Relaxed point defects in Hg3CdS4 (I-42m)

Each is one defect in a periodic cell, named by the atoms that it adds and removes. Nearby atoms may have rearranged, and its site needn't be the most stable one. Unless it was free, the lattice is the bulk crystal's, which may come from another functional.

One S vacancy (Cd6Hg18S23, charge +2), relaxed in r2SCAN+rVV10:
47
Lattice="2.9415 -8.8246 -5.8836 2.9415 8.8246 -5.8836 8.8246 -2.9415 5.8836" pbc="T T T"
Hg 5.914 -3.037 -8.796
S 4.455 -1.42 -7.448
S 7.348 -4.485 -7.348
S 10.23 -1.455 -7.305
S 4.447 4.358 -7.321
Cd 5.858 -5.901 -5.883
Hg 8.776 -3.037 -5.896
Cd 5.552 -0.343 -5.525
S 4.481 -4.327 -4.459
S 13.194 -1.495 -4.475
S 4.359 7.29 -4.466
S 7.382 -7.297 -4.433
S 10.304 -4.409 -4.415
S 7.391 -1.502 -4.385
S 10.351 1.433 -4.383
S 4.39 1.507 -4.407
S 7.301 4.477 -4.372
Hg 6.201 -9.17 -3.362
Hg 2.628 -5.529 -3.386
Hg 8.92 -5.921 -2.925
Hg 11.699 -2.89 -2.946
Hg 2.868 0.017 -2.943
Hg 8.784 0.046 -2.927
Hg 5.919 2.886 -2.926
Hg 5.887 -2.919 -2.824
Hg 8.844 5.911 -2.83
S 10.329 -7.404 -1.465
S 7.391 -4.439 -1.48
S 10.24 -1.474 -1.476
S 4.386 -1.426 -1.463
S 1.465 1.521 -1.481
S 7.394 1.51 -1.427
S 10.302 4.396 -1.445
Cd 8.803 -8.814 -0.063
Hg 11.771 -5.824 -0.122
Cd 2.955 -2.943 -0.066
Hg 0.039 0.032 -0.061
Cd 8.834 -2.944 0.004
Hg 5.935 0.002 -0.027
Hg 11.689 -0.033 -0.027
Cd 8.844 2.968 0.039
Hg 6.215 -5.527 0.411
S 10.297 -4.431 1.443
S 7.329 -1.519 1.461
S 10.301 1.486 1.453
Hg 8.82 -0.018 2.845
Hg 8.881 -5.862 3.012

One S vacancy (Cd6Hg18S23, charge -2), loosely relaxed in r2SCAN+rVV10:
47
Lattice="2.9415 -8.8246 -5.8836 2.9415 8.8246 -5.8836 8.8246 -2.9415 5.8836" pbc="T T T"
Hg 5.979 -2.871 -8.886
Hg 6.354 2.476 -8.813
S 10.112 -1.18 -7.526
S 4.657 4.208 -7.472
S 4.546 -1.319 -7.36
S 7.386 -4.356 -7.335
Hg 8.926 -2.778 -5.951
Cd 5.932 -5.823 -5.855
Hg 3.032 -2.841 -5.9
Hg 7.899 1.964 -5.9
Hg 3.042 2.968 -5.94
Cd 5.904 5.799 -5.896
Cd 5.961 0.022 -5.73
S 10.332 -4.373 -4.457
S 13.201 -1.402 -4.516
S 10.291 1.544 -4.482
S 7.447 4.384 -4.492
S 4.489 7.381 -4.506
S 7.392 -7.298 -4.399
S 4.434 -4.359 -4.424
S 7.383 -1.538 -4.3
S 4.404 1.479 -4.338
Hg 11.785 -2.835 -2.983
Hg 8.958 0.039 -2.964
Hg 11.905 2.754 -2.968
Hg 5.965 3.043 -2.953
Hg 8.641 6.002 -2.963
Hg 5.355 -8.224 -2.902
Hg 8.772 -5.722 -2.901
Hg 2.919 0.006 -2.851
Hg 5.998 -3.132 -2.804
S 10.274 4.387 -1.629
S 10.345 -7.271 -1.485
S 4.435 -1.514 -1.459
S 7.379 1.467 -1.467
S 10.268 -1.524 -1.38
S 1.474 1.519 -1.392
S 7.22 -4.651 -1.232
Cd 8.776 -8.751 -0.082
Cd 8.859 2.977 -0.058
Cd 8.72 -3.049 -0.003
Hg 5.862 0.005 0.026
Hg 11.659 5.789 -0.037
S 10.344 1.518 1.424
S 10.309 -4.386 1.488
S 7.392 -1.465 1.49
Hg 8.867 0.039 2.942

One S vacancy (Cd6Hg18S23, charge -1, atomic moments summing to 0.7 μB), relaxed in r2SCAN+rVV10:
47
Lattice="2.9415 -8.8246 -5.8836 2.9415 8.8246 -5.8836 8.8246 -2.9415 5.8836" pbc="T T T"
Hg 5.956 -2.877 -8.877
Hg 6.318 2.566 -8.709
Hg 8.371 0.529 -8.641
S 10.177 -1.253 -7.509
S 4.589 4.279 -7.459
S 7.383 -4.372 -7.34
S 4.542 -1.351 -7.326
Hg 8.088 2.199 -6.184
Hg 8.93 -2.823 -5.956
Hg 3.008 2.966 -5.951
Cd 5.929 -5.847 -5.875
Hg 3.017 -2.909 -5.893
Cd 5.864 5.853 -5.876
Cd 5.98 0.039 -5.759
S 7.412 4.327 -4.56
S 10.215 1.511 -4.537
S 4.448 -4.412 -4.39
S 10.33 -4.377 -4.429
S 7.404 -1.486 -4.355
S 13.276 -1.395 -4.429
S 4.452 1.496 -4.396
S 4.5 7.452 -4.409
S 7.325 -7.315 -4.348
Hg 11.808 -2.868 -2.963
Hg 11.811 2.793 -3.009
Hg 8.69 5.911 -2.998
Hg 8.776 -5.741 -2.903
Hg 2.944 0.002 -2.923
Hg 8.941 0.053 -2.912
Hg 5.972 3.034 -2.931
Hg 5.992 -3.044 -2.839
S 10.275 4.385 -1.57
S 10.323 -7.304 -1.48
S 4.413 -1.501 -1.463
S 10.263 -1.533 -1.396
S 1.495 1.505 -1.442
S 7.355 1.464 -1.434
S 7.195 -4.619 -1.28
Cd 8.808 -8.797 -0.04
Cd 8.719 -3.049 -0.008
Cd 8.842 2.96 -0.022
Hg 11.708 5.83 -0.044
Hg 5.817 0.005 0.054
S 10.343 1.508 1.439
S 10.301 -4.408 1.463
S 7.371 -1.477 1.474
Hg 8.849 0.025 2.93

One Hg vacancy (Cd6Hg17S24, charge -2), relaxed in r2SCAN+rVV10:
47
Lattice="2.9415 -8.8246 -5.8836 2.9415 8.8246 -5.8836 8.8246 -2.9415 5.8836" pbc="T T T"
Hg 5.876 -2.883 -8.836
Hg 8.696 0.086 -8.72
S 7.152 1.606 -7.502
S 4.614 4.264 -7.496
S 10.317 -1.427 -7.352
S 7.333 -4.427 -7.345
S 4.385 -1.448 -7.334
Cd 5.936 0.054 -5.954
Hg 8.736 2.789 -6.002
Hg 3.052 3.049 -5.995
Cd 5.821 5.825 -5.956
Hg 8.831 -2.926 -5.893
Cd 5.82 -5.82 -5.821
Hg 3.068 -3.036 -5.785
Hg 14.591 -2.831 -5.775
Cd 11.828 -0.052 -5.805
S 7.357 4.419 -4.456
S 4.443 7.356 -4.456
S 7.325 -7.35 -4.416
S 10.309 -4.412 -4.396
S 7.323 -1.455 -4.411
S 4.403 1.445 -4.435
S 10.316 1.5 -4.424
S 4.252 -4.622 -4.277
S 13.39 -1.262 -4.263
Hg 5.786 -3.074 -3.096
Hg 11.873 -2.825 -3.069
Hg 8.878 -0.016 -2.95
Hg 5.879 2.94 -2.989
Hg 8.787 -5.882 -2.91
Hg 2.928 -0.04 -2.948
Hg 8.817 5.853 -2.943
Hg 11.887 2.838 -2.821
S 4.424 -1.515 -1.479
S 7.37 1.485 -1.465
S 10.321 4.404 -1.457
S 10.281 -7.349 -1.44
S 7.326 -4.384 -1.444
S 10.31 -1.493 -1.44
S 1.495 1.465 -1.444
Cd 8.824 -2.95 0
Hg 5.849 -0.003 -0.013
Cd 8.833 2.952 0.007
S 10.274 -4.432 1.447
S 7.366 -1.469 1.47
S 10.303 1.465 1.456
Hg 8.833 0.007 2.981

One Hg vacancy (Cd6Hg17S24, charge -1, atomic moments summing to 0.7 μB), relaxed in r2SCAN+rVV10:
47
Lattice="2.9415 -8.8246 -5.8836 2.9415 8.8246 -5.8836 8.8246 -2.9415 5.8836" pbc="T T T"
Hg 5.875 -2.88 -8.818
Hg 8.736 0.077 -8.754
S 7.177 1.573 -7.484
S 4.564 4.317 -7.459
S 7.324 -4.424 -7.341
S 4.378 -1.438 -7.346
S 10.31 -1.432 -7.349
Hg 8.743 2.802 -5.996
Hg 3.032 3.029 -5.972
Hg 8.817 -2.934 -5.884
Cd 5.909 0.047 -5.934
Cd 5.862 5.843 -5.937
Cd 5.813 -5.826 -5.817
Hg 3.088 -3.056 -5.806
Hg 14.601 -2.828 -5.799
Cd 11.836 -0.054 -5.812
S 4.434 7.361 -4.459
S 7.335 -7.345 -4.416
S 10.31 -4.409 -4.403
S 7.321 -1.448 -4.415
S 4.397 1.452 -4.429
S 10.308 1.483 -4.428
S 7.363 4.413 -4.441
S 4.246 -4.626 -4.26
S 13.394 -1.276 -4.265
Hg 5.792 -3.078 -3.102
Hg 11.854 -2.818 -3.067
Hg 2.926 -0.049 -2.951
Hg 5.867 2.94 -2.972
Hg 8.823 5.867 -2.95
Hg 8.796 -5.875 -2.904
Hg 8.859 -0.019 -2.933
Hg 11.866 2.868 -2.884
S 4.435 -1.513 -1.483
S 7.368 1.49 -1.463
S 10.327 4.402 -1.462
S 10.286 -7.354 -1.443
S 7.323 -4.388 -1.444
S 10.308 -1.491 -1.443
S 1.499 1.462 -1.449
Cd 8.822 -2.955 -0.002
Hg 5.856 -0.006 -0.016
Cd 8.831 2.95 0.01
S 10.291 -4.439 1.433
S 7.371 -1.47 1.47
S 10.311 1.473 1.455
Hg 8.836 0.006 2.975

One Cd vacancy (Cd5Hg18S24, charge -2), relaxed in r2SCAN+rVV10:
47
Lattice="2.9415 -8.8246 -5.8836 2.9415 8.8246 -5.8836 8.8246 -2.9415 5.8836" pbc="T T T"
Hg 5.881 0.005 -11.718
Hg 5.793 -2.848 -8.706
Hg 8.725 0.107 -8.734
Hg 6 2.851 -8.735
S 7.375 -4.423 -7.361
S 10.292 -1.453 -7.347
S 4.421 4.399 -7.342
S 4.602 -1.282 -7.164
S 7.161 1.278 -7.177
Hg 3.046 -2.844 -5.996
Hg 8.72 2.84 -6.021
Cd 5.886 -5.851 -5.882
Cd 11.747 0.004 -5.864
Cd 5.882 5.864 -5.878
Hg 8.716 -2.843 -5.791
Hg 3.043 2.851 -5.77
S 7.172 -1.286 -4.594
S 4.582 1.285 -4.586
S 7.337 -7.361 -4.421
S 4.394 -4.419 -4.408
S 10.308 -4.389 -4.431
S 13.213 -1.447 -4.392
S 10.267 1.472 -4.42
S 7.349 4.389 -4.423
S 4.436 7.332 -4.399
Hg 5.974 -2.855 -3.063
Hg 8.765 -0.161 -3.037
Hg 3.028 0.091 -3.038
Hg 5.772 2.836 -3.036
Hg 11.777 2.904 -2.957
Hg 8.814 -5.864 -2.947
Hg 8.783 5.872 -2.946
Hg 11.858 -3.06 -2.842
S 7.332 -4.388 -1.453
S 4.388 -1.502 -1.481
S 10.302 -1.466 -1.461
S 1.494 1.469 -1.461
S 7.387 1.48 -1.499
S 10.298 4.411 -1.462
S 10.292 -7.348 -1.443
Hg 5.885 0 -0.066
Cd 8.845 -2.944 0
Cd 8.816 2.938 -0.013
S 10.299 -4.412 1.47
S 7.36 -1.476 1.465
S 10.319 1.503 1.46
Hg 8.844 0.017 2.934

One Cd vacancy (Cd5Hg18S24, charge -1, atomic moments summing to 0.7 μB), relaxed in r2SCAN+rVV10:
47
Lattice="2.9415 -8.8246 -5.8836 2.9415 8.8246 -5.8836 8.8246 -2.9415 5.8836" pbc="T T T"
Hg 5.88 0.002 -11.724
Hg 6.023 2.833 -8.75
Hg 5.795 -2.847 -8.736
Hg 8.713 0.112 -8.738
S 7.374 -4.41 -7.371
S 10.298 -1.442 -7.354
S 4.434 4.399 -7.361
S 4.603 -1.299 -7.169
S 7.149 1.266 -7.158
Hg 3.029 -2.841 -5.985
Hg 8.721 2.828 -6.032
Cd 5.888 -5.846 -5.876
Cd 11.755 0.003 -5.856
Hg 3.014 2.887 -5.852
Cd 5.878 5.86 -5.878
Hg 8.77 -2.853 -5.829
S 7.202 -1.333 -4.572
S 4.525 1.35 -4.543
S 7.332 -7.357 -4.418
S 4.393 -4.412 -4.416
S 10.306 -4.392 -4.42
S 13.218 -1.456 -4.389
S 10.263 1.467 -4.42
S 7.359 4.391 -4.427
S 4.437 7.333 -4.399
Hg 5.957 -2.875 -3.037
Hg 8.754 -0.126 -3.03
Hg 3.016 0.063 -3.009
Hg 5.811 2.864 -3.028
Hg 11.77 2.905 -2.968
Hg 8.805 -5.873 -2.935
Hg 8.791 5.869 -2.946
Hg 11.869 -3.06 -2.847
S 7.331 -4.389 -1.451
S 4.391 -1.502 -1.479
S 10.292 -1.478 -1.478
S 1.502 1.472 -1.462
S 7.381 1.488 -1.486
S 10.303 4.409 -1.463
S 10.292 -7.348 -1.447
Cd 8.837 -2.945 0.011
Hg 5.876 -0.003 -0.045
Cd 8.827 2.947 -0.009
S 10.302 -4.409 1.468
S 7.361 -1.47 1.466
S 10.321 1.488 1.463
Hg 8.834 0.008 2.951

One interstitial S atom (Cd6Hg18S25, charge -2), relaxed in r2SCAN+rVV10:
49
Lattice="2.9415 -8.8246 -5.8836 2.9415 8.8246 -5.8836 8.8246 -2.9415 5.8836" pbc="T T T"
Hg 6.04 -2.908 -8.832
Hg 5.895 2.852 -8.78
Hg 8.72 -0.321 -8.682
S 7.322 -4.473 -7.307
S 4.479 -1.524 -7.316
S 7.352 1.45 -7.276
S 4.423 4.433 -7.346
S 10.026 -1.563 -7.017
Hg 3.132 -3.275 -5.944
Cd 5.87 0.009 -5.833
Cd 11.578 0.175 -5.845
Cd 5.718 5.972 -5.803
Cd 6.032 -5.97 -5.705
Hg 8.575 -3.001 -5.594
S 4.203 7.541 -4.525
S 7.334 -7.679 -4.441
S 10.263 -4.564 -4.407
S 13.121 -1.35 -4.41
S 4.506 1.618 -4.415
S 7.387 4.639 -4.412
S 4.493 -4.497 -4.344
S 7.119 -1.473 -4.207
S 10.177 1.582 -4.213
Hg 8.962 -6.418 -3.135
Hg 11.89 -3.116 -3.07
Hg 2.775 0.386 -2.984
Hg 8.783 -0.081 -2.863
Hg 6.04 3.077 -2.919
Hg 5.571 -2.831 -2.569
S 9.82 -9.348 -2.181
S 7.114 -4.592 -1.86
S 10.342 -1.671 -1.604
S 10.27 4.483 -1.57
S 4.097 -1.288 -1.418
S 7.328 1.494 -1.425
S 1.502 1.809 -1.438
S 9.64 -6.303 -0.788
Hg 11.521 -11.355 -0.359
Cd 9.026 -3.626 -0.436
Hg 11.754 -0.168 -0.199
Cd 8.852 3.027 -0.12
Hg 5.945 -5.784 0.015
Hg 5.979 -0.275 -0.019
S 7.789 -1.751 0.749
S 10.41 1.551 1.3
S 10.546 -4.326 1.548
Hg 8.771 0.25 2.483
Hg 6.11 -2.654 2.603
Hg 8.969 -5.721 2.897

One interstitial S atom (Cd6Hg18S25, charge -1, atomic moments summing to 0.7 μB), relaxed in r2SCAN+rVV10:
49
Lattice="2.9415 -8.8246 -5.8836 2.9415 8.8246 -5.8836 8.8246 -2.9415 5.8836" pbc="T T T"
Hg 6.032 -2.858 -8.835
Hg 5.885 2.914 -8.805
Hg 8.833 -0.066 -8.721
S 7.275 -4.524 -7.385
S 4.392 4.439 -7.396
S 4.456 -1.501 -7.346
S 7.347 1.473 -7.294
S 10.1 -1.614 -7.184
Cd 5.882 -5.99 -5.864
Hg 3.143 -3.176 -5.931
Cd 5.905 -0.024 -5.871
Cd 5.797 5.879 -5.865
Hg 8.615 -3.105 -5.769
Cd 11.591 -0.003 -5.747
S 7.304 -7.517 -4.487
S 4.374 7.474 -4.494
S 4.503 -4.496 -4.369
S 10.32 -4.52 -4.445
S 13.196 -1.448 -4.406
S 4.496 1.509 -4.424
S 7.401 4.596 -4.393
S 7.24 -1.522 -4.34
S 10.142 1.472 -4.253
Hg 8.87 -6.117 -3.143
Hg 11.801 -3.032 -3.001
Hg 2.822 0.267 -2.951
Hg 6.016 3.036 -3.013
Hg 8.701 -0.073 -2.826
Hg 5.692 -2.827 -2.728
S 9.771 -8.872 -2.256
S 7.187 -4.526 -1.713
S 10.244 4.471 -1.559
S 10.258 -1.629 -1.517
S 4.184 -1.364 -1.456
S 1.372 1.67 -1.521
S 7.263 1.477 -1.409
S 9.654 -6.496 -0.753
Cd 8.939 -3.455 -0.251
Hg 11.844 -0.199 -0.199
Cd 8.855 2.952 -0.128
Hg 5.921 -0.229 0.036
Hg 5.903 -5.795 0.059
S 7.599 -1.745 1.052
S 10.504 1.568 1.251
S 10.473 -4.379 1.533
Hg 8.912 0.35 2.549
Hg 8.845 -5.78 2.832
Hg 6.022 -2.58 2.891
Hg 8.75 -2.817 5.714

One interstitial Hg atom (Cd6Hg19S24, charge +2), relaxed in r2SCAN+rVV10:
49
Lattice="2.9415 -8.8246 -5.8836 2.9415 8.8246 -5.8836 8.8246 -2.9415 5.8836" pbc="T T T"
Hg 8.768 -0.004 -8.871
Hg 6.008 -2.807 -8.655
S 10.289 -1.398 -7.358
S 4.454 4.459 -7.377
S 7.367 -4.449 -7.319
S 4.38 -1.457 -7.302
S 7.322 1.434 -7.347
Hg 2.934 -8.767 -5.856
Cd 5.887 -5.881 -5.86
Hg 2.931 -2.984 -5.857
Hg 8.832 -2.892 -5.929
Cd 5.873 0.004 -5.882
Hg 3.204 2.909 -5.904
S 7.407 4.436 -4.476
S 4.397 7.332 -4.452
S 7.325 -7.313 -4.371
S 4.424 -4.428 -4.431
S 10.249 -4.382 -4.42
S 7.292 -1.508 -4.448
S 13.238 -1.401 -4.413
S 4.438 1.401 -4.351
S 10.334 1.502 -4.426
Hg 8.839 -0.042 -3.189
Hg 11.919 -3.07 -3.113
Hg 5.809 3.099 -3.106
Hg 5.881 -2.991 -2.95
Hg 2.989 -5.87 -2.928
Hg 8.823 -5.863 -2.939
Hg 2.894 -0.053 -2.937
Hg 11.763 2.952 -2.931
Hg 8.696 5.785 -2.793
S 10.25 -7.326 -1.45
S 7.336 -4.428 -1.476
S 4.393 -1.523 -1.508
S 10.323 -1.528 -1.482
S 7.342 1.523 -1.499
S 10.336 4.445 -1.461
S 1.533 1.455 -1.433
Hg 5.89 -5.95 -0.06
Cd 8.819 -8.81 0.001
Cd 8.802 -3.087 0.012
Cd 2.952 -2.932 0.002
Hg 5.635 0.021 -0.025
Hg 8.838 0.005 0.003
Cd 8.826 3.089 0.004
S 10.295 -4.437 1.472
S 7.323 -1.497 1.492
S 10.344 1.53 1.493
Hg 8.842 0.01 3.171

One interstitial Cd atom (Cd7Hg18S24, charge +2), relaxed in r2SCAN+rVV10:
49
Lattice="2.9415 -8.8246 -5.8836 2.9415 8.8246 -5.8836 8.8246 -2.9415 5.8836" pbc="T T T"
Hg 8.741 0.004 -8.872
Hg 5.955 -2.812 -8.636
S 10.282 -1.371 -7.351
S 7.362 -4.425 -7.314
S 4.348 -1.436 -7.293
S 7.313 1.444 -7.33
S 4.441 4.47 -7.343
Cd 5.887 -5.855 -5.854
Hg 8.827 -2.862 -5.92
Cd 5.851 0.015 -5.876
Cd 11.752 0.029 -5.858
Hg 3.157 2.928 -5.874
Hg 2.936 -8.739 -5.818
Hg 2.932 -2.987 -5.836
S 7.407 4.448 -4.47
S 7.309 -7.307 -4.365
S 4.423 -4.421 -4.408
S 10.225 -4.364 -4.402
S 7.28 -1.488 -4.438
S 13.227 -1.38 -4.383
S 10.325 1.519 -4.406
S 4.37 7.326 -4.426
S 4.426 1.418 -4.338
Hg 8.777 0.023 -3.171
Hg 11.874 -3.03 -3.09
Hg 5.791 3.126 -3.113
Hg 8.823 -5.881 -2.928
Hg 2.979 -5.844 -2.895
Hg 5.879 -2.971 -2.932
Hg 2.878 -0.041 -2.926
Hg 11.753 2.963 -2.899
Hg 8.678 5.803 -2.781
S 7.339 -4.422 -1.477
S 4.383 -1.508 -1.494
S 10.281 -1.476 -1.455
S 7.352 1.557 -1.456
S 10.251 -7.326 -1.434
S 1.527 1.472 -1.414
S 10.336 4.485 -1.449
Hg 5.895 -5.938 -0.06
Cd 8.823 -3.092 0.004
Cd 2.943 -2.911 0.023
Cd 8.81 0.03 0.007
Hg 5.633 0.055 -0.037
Cd 8.843 3.137 0.038
S 10.29 -4.439 1.49
S 7.33 -1.488 1.456
S 10.29 1.514 1.499
Hg 8.773 -0.056 3.17

S in place of one Hg atom (Cd6Hg17S25, charge +4), relaxed in r2SCAN+rVV10:
48
Lattice="2.9415 -8.8246 -5.8836 2.9415 8.8246 -5.8836 8.8246 -2.9415 5.8836" pbc="T T T"
Hg 5.584 -3.237 -8.47
S 7.214 -4.65 -7.265
S 10.199 -1.639 -7.271
S 4.427 -1.416 -7.285
S 7.361 1.442 -7.22
S 4.393 4.395 -7.246
Cd 11.859 -0.246 -5.971
Hg 2.967 2.707 -5.873
Cd 5.698 -6.108 -5.761
Hg 8.543 -3.077 -5.808
Cd 5.864 0.022 -5.77
Hg 8.866 3.011 -5.764
S 13.556 -1.805 -4.615
S 4.034 7.697 -4.618
S 7.373 -7.458 -4.471
S 10.266 -4.482 -4.523
S 4.395 -4.387 -4.456
S 10.389 1.344 -4.54
S 7.248 4.536 -4.488
S 7.317 -1.459 -4.359
S 4.441 1.491 -4.283
Hg 3.163 -0.319 -3.123
Hg 8.744 -5.882 -2.996
Hg 8.822 0.052 -3.013
Hg 5.883 -2.96 -2.892
Hg 5.959 3.042 -2.923
Hg 11.54 -3.231 -2.832
Hg 6.172 -8.578 -2.627
Hg 3.284 -5.613 -2.626
S 10.318 -1.455 -1.571
S 7.354 -4.436 -1.463
S 7.586 1.686 -1.514
S 10.224 -7.377 -1.439
S 4.466 -1.439 -1.359
S 1.11 1.154 -1.259
S 10.629 4.785 -1.296
Hg 6.086 0.18 -0.206
Cd 8.84 -2.915 -0.128
Hg 11.691 -5.866 -0.017
Cd 2.786 -2.754 -0.031
Cd 9.051 3.118 0.005
S 7.419 -1.43 1.345
S 10.218 -4.359 1.445
S 10.396 1.477 1.38
Hg 5.654 -2.559 2.614
Hg 8.56 0.366 2.642
Hg 9.116 -6.232 2.664
S 8.814 -2.938 5.876

S in place of one Hg atom (Cd6Hg17S25, charge +2), loosely relaxed in r2SCAN+rVV10:
48
Lattice="2.9415 -8.8246 -5.8836 2.9415 8.8246 -5.8836 8.8246 -2.9415 5.8836" pbc="T T T"
Hg 5.943 -3.004 -8.876
Hg 9.114 -0.179 -8.62
S 4.443 4.445 -7.784
S 7.369 1.153 -7.475
S 4.49 -1.554 -7.308
S 10.574 -1.625 -7.196
S 7.203 -4.428 -7.147
Hg 8.602 2.718 -6.074
Cd 5.93 5.693 -5.957
Hg 8.844 -2.941 -5.903
Cd 5.951 -0.068 -5.853
Cd 5.672 -5.889 -5.676
S 10.255 1.463 -4.47
S 7.262 -7.344 -4.373
S 10.43 -4.376 -4.444
S 7.302 -1.597 -4.363
S 4.581 1.537 -4.427
S 7.381 4.307 -4.438
S 4.611 7.198 -4.371
S 4.085 -4.334 -4.235
S 13.576 -0.995 -4.118
Hg 8.806 -5.781 -3.123
Hg 8.611 0.14 -3.078
S 2.824 -5.569 -2.958
Hg 3.052 0.124 -2.988
Hg 5.833 3.132 -2.764
Hg 11.651 -3.131 -2.621
Hg 5.973 -2.878 -2.639
S 10.214 -7.346 -1.563
S 10.227 -1.379 -1.608
S 1.477 1.55 -1.485
S 7.355 -4.528 -1.405
S 4.314 -1.451 -1.436
S 7.318 1.52 -1.425
S 10.349 4.437 -1.406
Hg 0.45 -0.287 -0.17
Hg 11.547 -5.811 -0.133
Cd 8.78 -2.875 -0.12
Hg 5.787 0.072 0.01
Cd 8.888 2.898 -0.008
Cd 8.921 -8.759 0.075
Hg 11.612 -0.325 0.151
S 10.308 -4.219 1.414
S 7.335 -1.446 1.38
S 10.345 1.431 1.436
Hg 8.589 -5.607 2.602
Hg 5.955 -3.006 2.804
Hg 8.755 0.001 2.893

S in place of one Hg atom (Cd6Hg17S25, charge +3, atomic moments summing to 0.7 μB), loosely relaxed in r2SCAN+rVV10:
48
Lattice="2.9415 -8.8246 -5.8836 2.9415 8.8246 -5.8836 8.8246 -2.9415 5.8836" pbc="T T T"
Hg 5.929 -3.038 -8.858
S 4.564 4.294 -7.793
S 7.391 1.293 -7.382
S 4.481 -1.565 -7.304
S 7.222 -4.424 -7.158
S 10.445 -1.516 -7.231
Hg 8.727 2.86 -5.973
Hg 8.851 -2.953 -5.897
Cd 5.841 -0.017 -5.859
Cd 5.971 5.699 -5.933
Cd 5.715 -5.907 -5.736
S 10.423 -4.377 -4.468
S 10.265 1.434 -4.454
S 7.282 -7.332 -4.396
S 7.293 -1.53 -4.441
S 4.539 1.554 -4.399
S 7.387 4.339 -4.383
S 4.563 7.183 -4.392
S 4.097 -4.439 -4.198
S 13.574 -1.081 -4.163
Hg 8.832 -5.804 -3.123
S 2.867 -5.689 -3.03
Hg 8.615 0.104 -3.036
Hg 6.068 -8.958 -2.889
Hg 3.023 0.135 -2.948
Hg 5.845 3.109 -2.76
Hg 11.629 -3.165 -2.633
Hg 6.026 -2.767 -2.648
S 10.237 -7.343 -1.55
S 10.226 -1.405 -1.603
S 7.376 -4.482 -1.464
S 1.448 1.559 -1.49
S 4.31 -1.45 -1.436
S 7.317 1.503 -1.424
S 10.333 4.43 -1.415
Hg 0.44 -0.292 -0.207
Hg 11.546 -5.817 -0.098
Cd 8.792 -2.893 -0.082
Cd 8.92 -8.762 0.049
Hg 5.817 0.044 0.015
Cd 8.881 2.889 -0.026
Hg 11.574 -0.333 0.164
S 10.316 -4.255 1.449
S 7.336 -1.466 1.399
S 10.339 1.446 1.426
Hg 8.592 -5.634 2.632
Hg 5.931 -2.936 2.886
Hg 8.756 0.018 2.863

S in place of one Hg atom (Cd6Hg17S25, charge +1, atomic moments summing to 0.7 μB), loosely relaxed in r2SCAN+rVV10:
48
Lattice="2.9415 -8.8246 -5.8836 2.9415 8.8246 -5.8836 8.8246 -2.9415 5.8836" pbc="T T T"
Hg 5.884 -2.946 -8.817
S 5.247 3.193 -8.581
S 7.329 1.407 -7.549
S 4.051 4.415 -7.391
S 7.396 -4.386 -7.342
S 4.488 -1.464 -7.3
S 10.435 -1.46 -7.251
Cd 5.976 -5.899 -5.886
Hg 8.849 -2.915 -5.865
Cd 6.041 0.015 -5.943
Cd 5.886 5.757 -5.945
Hg 3.117 -3.091 -5.83
S 7.43 -7.393 -4.462
S 10.196 1.536 -4.46
S 7.387 4.37 -4.481
S 4.47 -4.577 -4.409
S 10.4 -4.365 -4.425
S 7.38 -1.466 -4.395
S 4.55 1.426 -4.421
S 4.538 7.266 -4.393
S 13.103 -1.015 -3.922
Hg 5.872 -3.029 -3.056
Hg 8.832 -5.835 -3.029
Hg 3.016 -0.029 -2.978
Hg 8.773 0.068 -2.951
Hg 6.045 -8.823 -2.876
Hg 5.926 2.99 -2.917
Hg 11.666 -3.051 -2.686
S 10.306 -7.284 -1.469
S 7.374 -4.423 -1.496
S 4.393 -1.578 -1.504
S 1.547 1.539 -1.539
S 10.197 -1.445 -1.434
S 7.361 1.503 -1.418
S 10.275 4.489 -1.405
Hg 0.446 -0.267 -0.268
Hg 5.768 -5.956 -0.236
Hg 5.877 -0.097 -0.076
Cd 8.836 -8.647 0.019
Cd 8.807 -3.009 -0.013
Cd 8.869 2.919 0.021
Hg 11.623 -0.251 0.25
S 10.378 -4.42 1.394
S 7.377 -1.517 1.438
S 10.287 1.467 1.515
Hg 8.599 -5.605 2.682
Hg 5.821 -2.909 2.873
Hg 8.708 -0.002 2.948

S in place of one Cd atom (Cd5Hg18S25, charge +4), loosely relaxed in r2SCAN+rVV10:
48
Lattice="2.9415 -8.8246 -5.8836 2.9415 8.8246 -5.8836 8.8246 -2.9415 5.8836" pbc="T T T"
Hg 6.201 -3.097 -8.969
Hg 8.92 -0.251 -8.878
Hg 5.845 2.789 -8.68
S 4.448 4.467 -7.406
S 7.336 -4.543 -7.313
S 10.36 -1.466 -7.271
S 7.15 1.188 -7.052
S 4.692 -1.128 -7.04
Hg 9.072 -3.237 -6.104
Cd 5.867 -5.978 -5.827
S 5.831 0.004 -5.831
Hg 8.854 3.055 -5.739
Hg 2.881 -3.115 -5.642
S 7.021 -1.139 -4.699
S 4.672 1.263 -4.732
S 13.34 -1.456 -4.495
S 10.325 1.438 -4.511
S 7.25 4.493 -4.468
S 4.327 7.455 -4.458
S 7.283 -7.347 -4.282
S 4.418 -4.561 -4.335
S 10.327 -4.435 -4.299
Hg 11.667 -2.644 -3.148
Hg 8.82 -5.932 -2.873
Hg 2.864 -0.149 -2.932
Hg 8.865 0.263 -2.885
Hg 6.114 2.974 -2.875
Hg 8.838 5.854 -2.946
Hg 5.6 -3.069 -2.745
S 10.414 -7.311 -1.499
S 7.302 -4.431 -1.505
S 10.19 -1.466 -1.518
S 1.559 1.476 -1.529
S 10.248 4.306 -1.511
S 4.419 -1.377 -1.421
S 7.327 1.457 -1.338
Hg 11.529 0.26 -0.278
Cd 8.956 -8.775 -0.054
Cd 8.721 -2.928 -0.069
Cd 2.857 -2.831 -0.031
Cd 8.859 2.941 0.106
Hg 5.838 0.024 0.186
S 10.278 -4.345 1.345
S 7.351 -1.508 1.479
S 10.327 1.469 1.556
Hg 8.843 -5.848 2.827
Hg 8.822 -0.08 2.924
Hg 8.767 -2.932 5.633
